Relaxed structures from a DFT study of the etch step (*O)3SiF + H2S(g) → (*O)2SiF(SH) + *OH (H2S breaking the Si-O back bond) on amorphous SiO2 with 4.1 OH per nm²

They can include metastable forms, forms that only their symmetry keeps from distorting, and reference structures, such as a clean host or a free molecule. Many lattices were held, and may come from another functional. Learned potentials proposed many of the starting structures, and made any amorphous part.

A slab (1 F, 13 H, 59 O, 1 S and 29 Si atoms), relaxed in r2SCAN+rVV10 with the first 34 atoms held:
103
Lattice="12.0481 0 0 -0.1842 12.0409 0 0 0 25" pbc="T T F"
H 6.495 8.504 6
H 1.397 2.37 6.221
H 5.891 4.253 6.189
H 11.44 11.547 6.236
O 0.269 11.59 6.618
O 0.771 2.226 6.933
O 8.161 3.645 7.092
H 10.634 4.226 7.212
Si 6.606 3.958 7.436
Si 6.571 8.685 7.449
Si 0.771 0.764 7.654
O 7.192 10.182 7.744
H 2.94 4.14 7.884
Si 9.444 3.98 8.027
O 5.941 2.668 8.148
O 7.549 7.546 8.092
O 5.076 8.57 8.086
O 2.237 0.405 8.21
O 6.488 5.182 8.481
O 9.145 0.083 8.704
O 11.695 0.874 8.784
O 9.067 5.368 8.81
O 3.884 10.753 8.875
O 9.703 2.679 8.951
Si 7.654 6.183 8.968
Si 7.948 10.878 9
Si 3.326 0.06 9.346
Si 10.2 1.178 9.301
Si 4.285 9.267 9.312
O 8.806 9.659 9.647
O 2.968 8.441 9.835
O 6.863 11.426 10.101
O 5.329 9.28 10.562
O 2.308 11.819 10.685
Si 2.948 4.266 9.351
O 2.978 5.866 9.497
Si 5.347 2.514 9.644
O 4.481 1.146 9.656
O 4.314 3.698 10.003
O 1.709 3.588 10.182
O 7.349 6.468 10.531
O 6.605 2.645 10.638
Si 2.863 7.021 10.588
O 10.257 1.039 10.905
Si 9.277 9.535 11.195
O 1.449 6.803 11.348
O 10.829 9.887 11.389
O 4.161 7.043 11.58
Si 1.272 3.255 11.723
Si 7.165 11.556 11.713
O 11.712 3.067 11.788
O 9.005 8.055 11.764
O 9.037 3.143 11.903
Si 4.983 8.411 11.916
Si 10.362 2.199 12.042
Si 7.499 2.569 11.989
Si 7.712 7.109 11.956
Si 2.042 0.285 12.142
O 8.404 10.582 12.056
O 7.737 0.984 12.187
O 2.037 1.908 12.238
O 0.349 11.796 12.288
O 6.439 7.997 12.512
O 1.685 4.533 12.664
Si 11.643 10.426 12.672
Si 1.217 6.087 12.786
O 5.996 11.131 12.762
O 4.052 9.249 12.932
O 8.039 6.04 13.096
O 0.621 9.239 13.064
O 6.675 3.254 13.176
O 2.772 11.608 13.27
O 11.742 6.151 13.355
O 10.413 1.487 13.489
O 2.043 7.055 13.825
H 7.208 3.635 13.901
O 10.685 10.876 13.907
H 6.885 8.92 13.969
Si 3.434 10.318 13.992
Si 1.295 8.438 14.309
Si 6.15 10.925 14.384
Si 10.812 0.341 14.547
Si 8.329 6.038 14.696
O 6.971 9.559 14.7
Si 11.33 6.549 14.901
O 2.368 9.49 14.918
O 4.627 10.853 14.94
O 8.334 4.444 15.011
O 9.746 6.777 14.975
O 7.098 0.106 15.117
O 0.203 0.773 15.164
O 0.099 7.928 15.286
O 7.18 6.769 15.559
O 9.708 0.294 15.73
H 7.215 7.726 15.69
H 0.539 0.28 15.917
H 8.347 4.067 15.901
O 11.675 5.361 15.946
H 0.543 5.16 16.148
Si 8.206 0.294 16.274
H 6.567 2.031 17.249
S 7.905 2.109 17.325
F 7.871 11.126 17.284
